Relaxed structures: Im-3m W(110) on R-3m Sb(0001)

7 cells of W(110) on 3 of Sb(0001), with [1-10] along [1-210]; the film is strained by +1.7% and −3.1% in the plane and +0.8% along its normal. The learned potential PET-MAD placed the film on the substrate, for up to three pairs of terminations. DFT then relaxed up to 6 Å on each side of the interface, with the rest of the substrate held and the rest of the film rigid, and the same atoms of each slab alone.

The interface (Sb24W42), relaxed in r2SCAN+rVV10:
66
Lattice="4.3296 0 0 -2.1648 11.2488 0 0 0 40.32" pbc="T T F"
Sb 0.001 0.005 7.014
Sb 2.166 3.755 7.014
Sb 0.001 7.504 7.014
Sb 2.168 1.255 8.515
Sb 0.003 5.004 8.515
Sb 2.168 8.754 8.515
Sb 0.005 2.503 10.835
Sb 2.17 6.253 10.835
Sb 0.005 10.002 10.835
Sb 0 0 12.325
Sb 2.165 3.75 12.325
Sb 0 7.499 12.325
Sb 2.165 1.25 14.587
Sb 0 5 14.587
Sb 2.165 8.749 14.587
Sb -0.008 2.512 16.131
Sb 2.152 6.344 16.2
Sb -0.004 9.889 16.178
Sb -0.006 0.054 18.122
Sb 2.165 3.738 18.085
Sb -0.007 7.481 18.252
Sb 2.159 1.294 19.6
Sb 2.132 8.965 19.983
Sb -0.011 4.496 20.053
W 2.145 4.378 22.247
W -0.024 9.181 22.203
W 2.141 1.157 22.259
W -0.021 2.731 22.251
W -0.022 6.004 22.298
W 2.142 7.539 22.308
W 2.141 10.806 22.265
W -0.024 1.138 24.486
W 2.142 2.753 24.475
W -0.022 4.358 24.476
W 2.141 5.95 24.499
W -0.023 7.587 24.497
W 2.141 9.184 24.461
W -0.023 10.772 24.474
W 2.141 1.143 26.732
W -0.024 2.75 26.729
W 2.142 4.354 26.727
W -0.024 5.964 26.736
W 2.141 7.572 26.735
W -0.023 9.181 26.725
W 2.142 10.787 26.73
W -0.023 1.142 28.985
W 2.142 2.749 28.985
W -0.023 4.356 28.985
W 2.142 5.963 28.985
W -0.023 7.57 28.985
W 2.142 9.177 28.985
W -0.023 10.784 28.985
W 2.141 1.14 31.227
W -0.023 2.747 31.227
W 2.141 4.354 31.227
W -0.023 5.961 31.227
W 2.141 7.568 31.227
W -0.023 9.175 31.227
W 2.141 10.782 31.227
W -0.025 1.14 33.394
W 2.14 2.747 33.394
W -0.025 4.354 33.394
W 2.14 5.961 33.394
W -0.025 7.568 33.394
W 2.14 9.175 33.394
W -0.025 10.781 33.394

The strained slab of Im-3m W(110) alone (W42), relaxed in r2SCAN+rVV10:
42
Lattice="4.3296 0 0 -2.1648 11.2488 0 0 0 25.6" pbc="T T F"
W 2.138 1.144 7.212
W -0.026 2.751 7.212
W 2.138 4.358 7.212
W -0.026 5.965 7.212
W 2.139 7.572 7.212
W -0.026 9.179 7.212
W 2.139 10.786 7.212
W -0.027 1.146 9.407
W 2.138 2.753 9.407
W -0.027 4.36 9.407
W 2.138 5.966 9.407
W -0.027 7.574 9.407
W 2.138 9.18 9.407
W -0.027 10.787 9.407
W 2.138 1.146 11.669
W -0.027 2.753 11.669
W 2.138 4.36 11.669
W -0.027 5.967 11.669
W 2.138 7.574 11.669
W -0.027 9.181 11.669
W 2.138 10.788 11.669
W -0.027 1.147 13.927
W 2.138 2.754 13.927
W -0.027 4.361 13.927
W 2.138 5.968 13.927
W -0.027 7.575 13.927
W 2.138 9.182 13.927
W -0.027 10.789 13.927
W 2.138 1.145 16.168
W -0.027 2.752 16.168
W 2.138 4.359 16.168
W -0.027 5.966 16.168
W 2.138 7.573 16.168
W -0.027 9.18 16.168
W 2.138 10.787 16.168
W -0.028 1.145 18.335
W 2.137 2.752 18.335
W -0.028 4.359 18.335
W 2.137 5.966 18.335
W -0.028 7.573 18.335
W 2.137 9.18 18.335
W -0.028 10.787 18.335
